Relaxed structures from a DFT study of Ni on Si's site in Si (Fd-3m)

They can include metastable forms and reference structures, such as a clean host or a free molecule. Learned potentials proposed many of the starting structures, and made any amorphous part.

A periodic cell (NiSi255, charge +1, net moment 1 μB), relaxed in r2SCAN:
256
Lattice="-10.8885 10.8885 10.8885 10.8885 -10.8885 10.8885 10.8885 10.8885 -10.8885" pbc="T T T"
Si 9.53 9.53 -9.529
Si 10.893 8.172 -8.169
Si 8.168 10.889 -8.167
Si 9.536 6.815 -6.803
Si 6.808 9.53 -6.805
Si 10.89 5.446 -5.444
Si 5.446 5.45 -5.446
Si 8.168 8.169 -5.444
Si 5.45 10.888 -5.438
Si 5.445 16.329 -5.443
Si 9.531 4.085 -4.081
Si 14.972 4.092 -4.074
Si 6.807 6.809 -4.081
Si 12.25 6.807 -4.081
Si 4.082 9.529 -4.083
Si 9.529 9.529 -4.081
Si 6.814 12.25 -4.073
Si 4.083 14.97 -4.083
Si 16.331 2.725 -2.719
Si 8.164 5.443 -2.724
Si 13.605 5.456 -2.707
Si 5.441 8.167 -2.724
Si 10.885 8.164 -2.721
Si 2.721 10.888 -2.722
Si 8.178 10.884 -2.707
Si 5.447 13.609 -2.719
Si 14.971 1.36 -1.361
Si 6.804 4.082 -1.363
Si 12.249 4.079 -1.36
Si 4.083 6.799 -1.368
Si 9.525 6.803 -1.361
Si 1.362 9.527 -1.361
Si 6.801 9.527 -1.36
Si 12.247 9.526 -1.359
Si 4.081 12.25 -1.361
Si 2.72 2.721 -0.003
Si 8.161 2.717 -0.003
Si 13.61 2.719 0.001
Si 5.439 5.44 -0.003
Si 10.881 5.434 -0.004
Si 16.326 5.449 0.008
Si 2.72 8.162 -0.004
Si 8.156 8.16 -0.004
Si 0.002 10.888 0.001
Si 5.441 10.889 0.001
Si 2.723 13.615 -0.004
Si 0.004 16.337 -0.003
Si 9.523 -1.36 1.359
Si 14.973 -1.36 1.36
Si 1.358 1.364 1.359
Si 6.802 1.358 1.36
Si 12.247 1.36 1.36
Si 17.696 1.36 1.359
Si 4.08 4.08 1.36
Si 9.522 4.076 1.361
Si 14.97 4.079 1.364
Si 1.361 6.802 1.359
Si 6.798 6.801 1.361
Si 12.238 6.792 1.362
Si -1.357 9.528 1.364
Si 4.081 9.525 1.36
Si 9.513 9.517 1.362
Si 6.8 12.249 1.364
Si 1.362 12.252 1.36
Si -1.355 14.976 1.361
Si 4.082 14.975 1.359
Si 1.363 17.697 1.36
Si 10.885 -2.719 2.722
Si 16.335 -2.718 2.722
Si 2.721 0 2.721
Si 8.163 -0.001 2.722
Si 13.61 0 2.724
Si -0.006 2.727 2.723
Si 5.438 2.716 2.72
Si 10.885 2.718 2.722
Si 16.335 2.719 2.722
Si 2.72 5.442 2.722
Si 8.151 5.429 2.717
Si 13.606 5.438 2.722
Si 10.851 8.129 2.713
Si 0.002 8.163 2.722
Si 5.439 8.164 2.722
Si -2.717 10.892 2.722
Si 2.721 10.888 2.724
Si 8.16 10.885 2.722
Si 0.003 13.613 2.722
Si 5.441 13.614 2.722
Si -2.708 16.348 2.717
Si 2.723 16.335 2.722
Si 12.24 9.518 3.984
Si 4.083 -4.082 4.084
Si 9.526 -4.082 4.085
Si 14.972 -4.077 4.084
Si 1.363 -1.359 4.084
Si 6.804 -1.362 4.084
Si 12.245 -1.36 4.086
Si -1.361 1.362 4.084
Si 4.08 1.359 4.084
Si 9.524 1.358 4.084
Si 14.975 1.36 4.086
Si -4.083 4.082 4.085
Si 1.36 4.082 4.084
Si 6.795 4.073 4.086
Si 12.248 4.077 4.084
Si -1.36 6.805 4.085
Si 4.08 6.802 4.084
Si 9.502 6.78 4.091
Si 14.965 6.8 4.083
Si -4.079 9.533 4.083
Si 1.361 9.523 4.086
Si 6.799 9.526 4.084
Si 9.522 12.243 4.083
Si -1.356 12.251 4.083
Si 4.082 12.254 4.086
Si -4.059 14.997 4.091
Si 1.363 14.975 4.084
Si 5.442 -5.44 5.449
Si 10.886 -5.441 5.446
Si 2.722 -2.721 5.446
Si 8.161 -2.721 5.449
Si 13.609 -2.719 5.445
Si 0.001 0.001 5.446
Si 5.442 -0.001 5.446
Si -2.718 2.72 5.449
Si 2.72 2.721 5.446
Si 8.164 2.72 5.445
Si 13.611 2.719 5.445
Si 0.001 5.44 5.449
Si 5.441 5.442 5.445
Si 10.885 5.438 5.442
Si -2.719 8.165 5.446
Si 8.16 8.164 5.442
Si 0.002 10.887 5.445
Si 5.441 10.89 5.445
Si -2.717 13.613 5.442
Si 8.162 13.612 5.446
Si 10.881 0.001 5.45
Si 2.722 8.16 5.45
Si 2.721 13.617 5.45
Si 6.802 -4.08 6.812
Si 12.248 -4.082 6.805
Si 4.081 -1.359 6.808
Si 9.518 -1.362 6.815
Si 1.362 1.359 6.808
Si 6.803 1.359 6.808
Si 12.249 1.359 6.805
Si -1.359 4.08 6.812
Si 4.081 4.081 6.808
Si 9.525 4.079 6.807
Si -4.085 6.806 6.803
Si 1.36 6.796 6.815
Si 6.8 6.803 6.807
Si 12.241 6.814 6.79
Si -1.36 9.526 6.805
Si 4.081 9.528 6.805
Si 9.536 9.52 6.79
Si 1.362 12.249 6.805
Si -4.093 12.257 6.79
Si 6.803 12.25 6.805
Si 13.607 -5.452 8.155
Si 8.164 -5.443 8.169
Si 5.436 -2.715 8.179
Si 10.885 -2.721 8.17
Si 2.721 0 8.172
Si 8.153 0.005 8.182
Si 0.006 2.715 8.179
Si 5.446 2.725 8.167
Si 10.89 2.722 8.165
Si -2.721 5.442 8.169
Si 2.726 5.432 8.182
Si 8.167 5.446 8.164
Si 13.613 5.452 8.155
Si -5.449 8.171 8.154
Si 0.001 8.163 8.17
Si 5.443 8.169 8.165
Si 10.89 8.169 8.162
Si -2.731 10.885 8.155
Si 2.721 10.888 8.167
Si 8.173 10.892 8.155
Si -5.447 13.608 8.162
Si 0 13.608 8.165
Si 6.804 -6.802 9.529
Si 12.248 -6.809 9.52
Si 9.523 -4.082 9.529
Si 4.084 1.363 9.53
Si 9.531 1.361 9.528
Si -4.081 4.082 9.529
Si 6.806 4.085 9.528
Si 12.249 4.089 9.521
Si -6.805 6.809 9.52
Si -1.361 6.802 9.529
Si 4.083 6.809 9.528
Si 9.528 6.806 9.525
Si -4.088 9.527 9.52
Si 1.36 9.528 9.527
Si 6.811 9.527 9.521
Si -6.808 12.248 9.524
Si -1.368 12.25 9.521
Si 4.081 -4.065 9.551
Si 6.787 -1.36 9.551
Si -1.344 1.359 9.551
Si 1.362 4.065 9.551
Si 10.889 -10.887 10.885
Si 8.166 -8.165 10.886
Si 10.886 -5.445 10.886
Si 2.703 -2.694 10.929
Si 8.161 -2.716 10.896
Si 0.027 -0.019 10.929
Si 5.416 0.018 10.929
Si -2.718 2.716 10.896
Si 2.74 2.694 10.929
Si 8.176 2.729 10.884
Si -5.443 5.445 10.886
Si 0.005 5.44 10.896
Si 5.45 5.454 10.884
Si -8.165 8.167 10.885
Si -2.723 8.165 10.886
Si 2.721 8.169 10.889
Si 8.17 8.171 10.885
Si -5.446 10.887 10.885
Si -0.005 10.887 10.885
Si 5.448 10.89 10.885
Si 9.519 -6.797 12.247
Si 6.784 -4.063 12.25
Si -1.341 4.063 12.25
Si -4.076 6.797 12.247
Si 6.809 6.812 12.249
Si -6.803 9.525 12.247
Si 3.999 -1.277 12.33
Si 1.444 1.277 12.33
Si 6.818 1.372 12.251
Si 4.093 4.097 12.251
Si 1.361 6.81 12.252
Si 8.153 -5.432 13.616
Si 5.411 -2.69 13.631
Si 0.032 2.69 13.631
Si 5.48 2.759 13.601
Si -2.71 5.432 13.616
Si 2.725 5.45 13.61
Si -5.44 8.161 13.611
Ni 2.721 0 13.712
Si 4.091 1.37 14.872
Si -4.085 4.084 14.973
Si 1.366 4.088 14.972
Si 2.717 -2.704 16.3
Si 0.018 -0.005 16.3
Si 5.425 0.004 16.3
Si 2.726 2.704 16.3
Si 4.074 -1.353 17.672
Si 1.369 1.352 17.672
Si -1.361 4.082 17.691
Si 4.09 4.074 17.678
Si 2.721 0 19.048
Si 0.004 2.718 19.042
Si 1.362 -1.359 20.412
Si -1.358 1.362 20.409

A periodic cell (NiSi255), relaxed in r2SCAN:
256
Lattice="-10.8885 10.8885 10.8885 10.8885 -10.8885 10.8885 10.8885 10.8885 -10.8885" pbc="T T T"
Si 9.537 9.533 -9.53
Si 10.891 8.167 -8.166
Si 8.175 10.889 -8.166
Si 9.528 6.809 -6.802
Si 6.814 9.533 -6.8
Si 6.815 14.951 -6.802
Si 10.885 5.445 -5.44
Si 8.173 8.172 -5.436
Si 13.611 8.163 -5.437
Si 5.459 10.889 -5.428
Si 5.456 16.297 -5.431
Si 14.974 4.084 -4.079
Si 6.807 6.812 -4.08
Si 12.248 6.806 -4.072
Si 4.089 9.532 -4.073
Si 9.539 9.528 -4.068
Si 6.83 12.245 -4.058
Si 4.086 14.95 -4.071
Si 8.165 5.445 -2.723
Si 13.607 5.443 -2.712
Si 5.453 8.172 -2.713
Si 10.899 8.172 -2.701
Si 2.722 10.887 -2.712
Si 8.204 10.891 -2.684
Si 5.452 13.599 -2.709
Si 2.725 16.303 -2.703
Si 6.798 4.079 -1.372
Si 12.245 4.066 -1.369
Si 17.695 4.077 -1.363
Si 4.085 6.805 -1.364
Si 9.532 6.801 -1.356
Si 1.357 9.53 -1.351
Si 4.082 17.691 -1.366
Si 14.967 6.804 -1.338
Si 6.823 9.528 -1.347
Si 4.087 12.243 -1.349
Si 1.357 14.954 -1.346
Si 2.722 2.725 -0.007
Si 8.153 2.713 -0.01
Si 13.61 2.71 -0.007
Si 5.448 5.446 -0.004
Si 10.88 5.416 -0.007
Si 16.33 5.431 0.003
Si 2.722 8.165 0.001
Si 8.193 8.174 0.014
Si 13.599 8.159 0.045
Si -0.009 10.888 0.01
Si 5.454 10.886 0.009
Si 2.723 13.601 0.012
Si 2.72 19.052 -0.005
Si 9.518 -1.355 1.357
Si 14.978 -1.354 1.354
Si 1.363 1.364 1.357
Si 6.795 1.357 1.357
Si 12.242 1.355 1.353
Si 17.702 1.356 1.356
Si 4.084 4.085 1.358
Si 9.517 4.065 1.357
Si 14.971 4.065 1.361
Si 1.358 6.803 1.36
Si 6.817 6.806 1.36
Si 12.238 6.762 1.359
Si 4.087 9.524 1.364
Si 9.572 9.531 1.382
Si 1.356 12.247 1.369
Si 6.818 12.249 1.368
Si 4.086 14.972 1.363
Si 1.361 17.692 1.36
Si 5.437 -2.718 2.724
Si 10.881 -2.709 2.723
Si 16.338 -2.709 2.723
Si 2.718 0 2.722
Si 8.156 0 2.722
Si 13.61 0 2.723
Si 0.002 2.722 2.723
Si 5.436 2.717 2.721
Si 10.882 2.709 2.722
Si 16.338 2.71 2.722
Si -2.727 5.437 2.725
Si 2.722 5.445 2.721
Si 8.16 5.426 2.72
Si 13.61 5.417 2.726
Si 10.896 8.118 2.73
Si -0.007 8.164 2.72
Si 5.452 8.164 2.722
Si 2.723 10.888 2.723
Si 8.188 10.888 2.722
Si -0.007 13.612 2.725
Si 5.452 13.613 2.723
Si 2.722 16.332 2.724
Si 4.084 -4.085 4.087
Si 9.517 -4.065 4.088
Si 14.971 -4.064 4.084
Si 1.363 -1.364 4.088
Si 6.795 -1.357 4.088
Si 12.242 -1.355 4.092
Si -1.351 1.356 4.087
Si 4.077 1.36 4.087
Si 9.518 1.355 4.088
Si 14.978 1.354 4.091
Si 1.36 4.085 4.085
Si 6.798 4.073 4.086
Si 12.246 4.062 4.086
Si -1.37 6.805 4.082
Si 4.086 6.805 4.082
Si 9.521 6.775 4.088
Si 14.981 6.753 4.101
Si 1.356 9.53 4.076
Si 6.818 9.528 4.078
Si -1.375 12.249 4.078
Si 4.087 12.253 4.081
Si 1.358 14.973 4.085
Si 5.448 -5.446 5.449
Si 16.33 -5.431 5.442
Si 2.72 2.725 5.45
Si -0.003 5.447 5.445
Si 5.446 5.443 5.445
Si 10.884 5.419 5.45
Si -2.738 8.168 5.437
Si 2.723 8.175 5.433
Si 8.179 8.162 5.436
Si -0.009 10.889 5.435
Si 5.454 10.891 5.436
Si -2.743 13.61 5.432
Si 2.722 13.613 5.444
Si 10.88 -5.416 5.452
Si 8.153 -2.713 5.455
Si 13.61 -2.71 5.452
Si 0.008 -0.002 5.453
Si 5.434 0 5.453
Si 10.872 -0.001 5.461
Si -2.711 2.712 5.451
Si 8.157 2.713 5.451
Si 13.61 2.708 5.451
Si 13.616 8.086 5.474
Si -4.145 12.242 6.746
Si 9.532 -6.801 6.801
Si 6.798 -4.079 6.818
Si 12.245 -4.066 6.814
Si 4.076 -1.361 6.818
Si 9.501 -1.356 6.831
Si 1.365 1.362 6.816
Si 6.793 1.359 6.818
Si 12.245 1.354 6.815
Si -1.359 4.081 6.811
Si 4.082 4.086 6.811
Si 9.521 4.069 6.812
Si -4.086 6.799 6.803
Si 1.357 6.823 6.791
Si 6.811 6.808 6.802
Si 12.243 6.758 6.831
Si -1.375 9.531 6.794
Si 4.087 9.534 6.794
Si 9.582 9.525 6.751
Si 1.357 12.247 6.796
Si 6.823 12.249 6.792
Si -1.373 14.967 6.799
Si 2.725 5.473 8.149
Si -2.762 10.89 8.127
Si 8.204 10.886 8.13
Si -5.458 13.609 8.147
Si 8.165 -5.445 8.168
Si 13.607 -5.442 8.157
Si 5.431 -2.72 8.187
Si 10.878 -2.714 8.179
Si 2.722 0.003 8.185
Si 8.126 -0.001 8.206
Si 0.008 2.727 8.177
Si 5.437 2.721 8.181
Si 10.881 2.712 8.177
Si -2.721 5.445 8.168
Si 8.167 5.444 8.165
Si -5.452 8.168 8.151
Si -0.008 8.176 8.157
Si 5.452 8.178 8.154
Si 10.896 8.161 8.157
Si 2.722 10.89 8.157
Si -0.01 13.602 8.154
Si 5.453 13.605 8.158
Si 12.248 -6.806 9.517
Si 9.515 -4.079 9.534
Si 9.514 1.358 9.54
Si -4.077 4.081 9.532
Si 1.356 4.13 9.504
Si 6.803 4.09 9.53
Si -1.367 6.819 9.522
Si 4.086 6.828 9.516
Si 9.53 6.807 9.523
Si -4.096 9.529 9.515
Si 1.356 9.534 9.518
Si 6.829 9.532 9.504
Si -6.813 12.249 9.515
Si -1.387 12.245 9.502
Si 4.089 12.245 9.518
Si 1.374 -1.356 9.563
Si 6.743 -1.353 9.588
Si -1.305 1.363 9.584
Si 4.071 1.369 9.555
Si 8.173 -8.172 10.881
Si 10.884 -5.445 10.884
Si 8.144 -2.721 10.901
Si -2.709 2.726 10.898
Si 8.151 2.721 10.896
Si 2.73 2.802 10.86
Si -5.442 5.445 10.888
Si 10.886 5.442 10.889
Si -0.004 5.468 10.884
Si 5.457 5.481 10.876
Si -2.732 8.175 10.882
Si 2.721 8.18 10.882
Si 8.178 8.177 10.882
Si -10.881 10.89 10.881
Si -5.454 10.888 10.881
Si -0.016 10.889 10.873
Si 5.459 10.888 10.873
Si 0.103 0.026 10.986
Si 5.341 -0.007 10.991
Si 9.527 -6.808 12.247
Si -1.364 4.11 12.246
Si 4.094 4.137 12.232
Si -4.089 6.814 12.248
Si 1.358 6.826 12.247
Si 6.815 6.826 12.247
Si -6.811 9.528 12.246
Si 6.791 -4.094 12.255
Si 9.513 -1.361 12.256
Si 6.777 1.366 12.258
Si 1.513 1.471 12.332
Si 9.519 4.084 12.251
Si 3.941 -1.358 12.426
Si 5.415 -2.747 13.627
Ni 2.593 0 13.619
Si 8.144 0 13.611
Si 0.012 2.766 13.604
Si 5.42 2.752 13.595
Si -2.727 5.46 13.614
Si 2.722 5.471 13.608
Si 8.163 5.453 13.608
Si 3.946 1.366 14.794
Si 1.505 -1.478 14.891
Si 6.777 -1.365 14.964
Si -1.316 1.357 14.952
Si -4.072 4.082 14.973
Si 1.35 4.126 14.975
Si 6.794 4.097 14.968
Si 0.101 -0.027 16.237
Si 5.341 0.009 16.23
Si -2.695 2.714 16.319
Si 2.712 2.731 16.289
Si 4.07 -1.369 17.666
Si 1.374 1.355 17.658
Si 4.079 4.085 17.672
Si 2.722 -0.003 19.036
Si 0.01 2.716 19.033
Si 1.365 -1.362 20.406
Si -1.349 1.36 20.401

A periodic cell (NiSi255, charge -2, net moment 2 μB), relaxed in r2SCAN:
256
Lattice="-10.8885 10.8885 10.8885 10.8885 -10.8885 10.8885 10.8885 10.8885 -10.8885" pbc="T T T"
Si 9.528 9.528 -9.528
Si 10.886 8.164 -8.164
Si 8.166 10.888 -8.166
Si 6.804 9.526 -6.804
Si 12.249 9.525 -6.803
Si 10.885 5.444 -5.441
Si 8.166 8.165 -5.441
Si 14.971 4.087 -4.079
Si 6.801 6.799 -4.085
Si 12.246 6.806 -4.078
Si 4.085 9.525 -4.08
Si 9.529 9.525 -4.078
Si 6.804 12.247 -4.084
Si 4.083 14.971 -4.08
Si 10.885 2.725 -2.722
Si 8.168 5.447 -2.719
Si 13.614 5.453 -2.713
Si 5.451 8.166 -2.717
Si 10.898 8.176 -2.71
Si 2.722 10.887 -2.719
Si 8.168 10.894 -2.722
Si 5.445 13.609 -2.721
Si 2.718 16.309 -2.698
Si 14.973 1.363 -1.363
Si 6.801 4.081 -1.367
Si 12.247 4.088 -1.36
Si 4.082 6.802 -1.364
Si 9.533 6.809 -1.357
Si 1.357 9.526 -1.359
Si 6.819 9.525 -1.355
Si 4.087 12.246 -1.357
Si 4.083 17.691 -1.359
Si 1.36 14.954 -1.343
Si 5.441 0.002 -0.003
Si 10.886 0.001 -0.002
Si 16.33 0 0.002
Si 2.723 2.724 -0.003
Si 8.166 2.725 -0.001
Si 13.612 2.726 -0.001
Si 5.451 5.449 0
Si 10.898 5.456 0.01
Si 2.723 8.165 0
Si 8.196 8.183 0.017
Si 5.454 10.888 0.003
Si 2.723 13.599 0.012
Si -0.005 16.327 0.006
Si 2.72 19.054 -0.001
Si 4.08 -1.36 1.36
Si 9.528 -1.362 1.362
Si 14.969 -1.362 1.363
Si 1.36 1.364 1.36
Si 6.804 1.361 1.36
Si 12.249 1.363 1.359
Si 17.693 1.363 1.361
Si 4.085 4.086 1.359
Si 9.529 4.088 1.36
Si 14.968 4.091 1.363
Si 1.357 6.807 1.361
Si 6.819 6.811 1.359
Si 12.253 6.829 1.369
Si 4.087 9.527 1.361
Si 9.58 9.54 1.374
Si 1.356 12.244 1.367
Si 6.82 12.246 1.365
Si 4.087 14.968 1.365
Si 1.36 17.692 1.362
Si 5.441 -2.72 2.722
Si 16.33 -2.725 2.725
Si 2.718 0 2.723
Si 8.166 0 2.723
Si 13.607 0 2.723
Si -0.002 2.724 2.721
Si 5.441 2.72 2.723
Si 10.889 2.725 2.722
Si 16.33 2.725 2.72
Si 2.722 5.447 2.721
Si 8.169 5.444 2.728
Si 13.611 5.456 2.726
Si -0.008 8.169 2.719
Si 5.454 8.169 2.722
Si 2.723 10.888 2.723
Si 8.193 10.888 2.723
Si -0.008 13.608 2.726
Si 5.454 13.608 2.723
Si 2.722 16.33 2.724
Si 10.931 8.189 2.769
Si 4.085 -4.086 4.086
Si 6.804 -1.362 4.085
Si 12.249 -1.363 4.086
Si -1.36 1.36 4.085
Si 4.08 1.36 4.085
Si 9.528 1.362 4.083
Si 14.969 1.362 4.082
Si -4.085 4.085 4.084
Si 1.36 4.085 4.083
Si 6.804 4.082 4.081
Si 12.25 4.089 4.083
Si -1.37 6.809 4.082
Si 4.087 6.809 4.08
Si 9.537 6.81 4.077
Si 1.356 9.533 4.078
Si 6.82 9.53 4.081
Si -1.377 12.247 4.081
Si 4.087 12.25 4.084
Si 1.357 14.97 4.085
Si -1.367 17.689 4.082
Si 2.723 -2.724 5.449
Si 8.166 -2.725 5.446
Si 13.612 -2.726 5.447
Si 0.001 0 5.448
Si 5.441 -0.002 5.448
Si 10.886 -0.002 5.447
Si 16.33 0 5.443
Si -2.724 2.723 5.442
Si 2.72 2.723 5.446
Si 8.164 2.719 5.446
Si 13.608 2.724 5.445
Si -0.004 5.45 5.44
Si 5.445 5.445 5.444
Si 10.886 5.443 5.45
Si 16.328 5.446 5.441
Si -2.736 8.174 5.437
Si 2.723 8.178 5.433
Si 8.176 8.165 5.446
Si 10.931 10.842 5.422
Si -0.008 10.892 5.442
Si 5.454 10.889 5.442
Si -2.74 13.608 5.442
Si 2.723 13.611 5.446
Si 13.59 8.129 5.482
Si 6.801 -4.081 6.812
Si 12.246 -4.088 6.805
Si 4.079 -1.359 6.814
Si 9.522 -1.36 6.81
Si 1.362 1.361 6.811
Si 6.803 1.361 6.807
Si 12.249 1.361 6.808
Si -1.362 4.084 6.803
Si 4.083 4.086 6.805
Si 9.526 4.081 6.806
Si -4.086 6.806 6.805
Si 1.36 6.823 6.788
Si 6.808 6.807 6.804
Si 12.251 6.774 6.837
Si -1.37 9.529 6.802
Si 4.087 9.531 6.802
Si 9.536 9.534 6.801
Si -4.108 12.234 6.787
Si 1.357 12.25 6.804
Si 6.819 12.252 6.8
Si -1.371 14.967 6.802
Si 2.718 5.468 8.143
Si 13.614 -5.453 8.158
Si 8.168 -5.447 8.164
Si 5.44 -2.721 8.178
Si 10.885 -2.725 8.167
Si 2.722 0.003 8.179
Si 8.155 -0.005 8.175
Si -0.003 2.727 8.166
Si 5.439 2.718 8.169
Si 10.884 2.717 8.172
Si -2.724 5.446 8.165
Si 8.164 5.442 8.169
Si -5.449 8.17 8.165
Si -0.004 8.171 8.161
Si 5.445 8.167 8.166
Si 10.886 8.161 8.168
Si -2.734 10.894 8.159
Si 2.722 10.89 8.164
Si 8.168 10.883 8.167
Si -5.448 13.609 8.156
Si 5.451 13.611 8.162
Si 6.801 -6.799 9.531
Si 12.246 -6.806 9.523
Si 4.068 -4.062 9.549
Si 9.518 -4.079 9.532
Si 6.78 -1.346 9.547
Si -1.352 1.354 9.532
Si 4.082 1.369 9.54
Si 9.518 1.36 9.531
Si -4.08 4.081 9.53
Si 1.363 4.115 9.496
Si 6.802 4.082 9.529
Si -1.362 6.808 9.527
Si 4.083 6.806 9.525
Si 9.526 6.805 9.531
Si -4.085 9.527 9.527
Si 1.36 9.528 9.526
Si 6.804 9.53 9.53
Si -6.809 12.248 9.52
Si -1.366 12.248 9.524
Si 1.364 -1.354 9.552
Si 8.166 -8.165 10.886
Si 5.44 -5.433 10.89
Si 10.885 -5.444 10.886
Si 2.747 -2.674 10.937
Si 8.148 -2.719 10.892
Si 0.042 0.047 10.911
Si 5.392 -0.022 10.931
Si 10.881 -0.003 10.892
Si -2.713 2.724 10.887
Si 8.153 2.714 10.897
Si 2.701 2.76 10.851
Si -5.444 5.444 10.89
Si -0.003 5.445 10.884
Si 5.439 5.442 10.893
Si -2.724 8.169 10.888
Si 2.72 8.165 10.888
Si 8.164 8.165 10.892
Si -10.888 10.889 10.886
Si 1.479 1.364 12.247
Si 6.774 1.362 12.25
Si 4.082 4.07 12.242
Si 6.803 6.804 12.25
Si 9.522 -6.801 12.252
Si 6.78 -4.064 12.265
Si 9.512 -1.358 12.253
Si -1.352 4.079 12.257
Si 9.518 4.08 12.251
Si -4.084 6.807 12.252
Si 1.362 6.8 12.25
Si 3.96 -1.232 12.379
Si 8.155 -5.436 13.606
Si 5.392 -2.681 13.589
Ni 2.571 0 13.611
Si 8.141 0 13.611
Si 0.042 2.7 13.564
Si 5.392 2.68 13.633
Si -2.72 5.445 13.606
Si 2.722 5.432 13.608
Si 8.155 5.436 13.617
Si 0.001 8.163 13.611
Si 3.96 1.231 14.844
Si 4.082 -4.071 14.98
Si 1.481 -1.363 14.974
Si 6.775 -1.362 14.973
Si -1.309 1.349 14.96
Si -4.07 4.077 14.974
Si 1.364 4.059 14.965
Si 6.78 4.064 14.957
Si -1.36 6.8 14.974
Si 4.079 6.797 14.97
Si 5.392 0.022 16.292
Si -2.692 2.706 16.317
Si 2.747 2.674 16.285
Si -5.438 5.439 16.334
Si 0.01 5.432 16.323
Si 5.44 5.433 16.332
Si 4.082 -1.369 17.682
Si 1.364 1.354 17.671
Si -1.355 4.08 17.691
Si 4.068 4.062 17.673
Si 2.722 -0.003 19.043
Si 0.01 2.712 19.044
Si 1.362 -1.361 20.411
Si -1.36 1.363 20.412
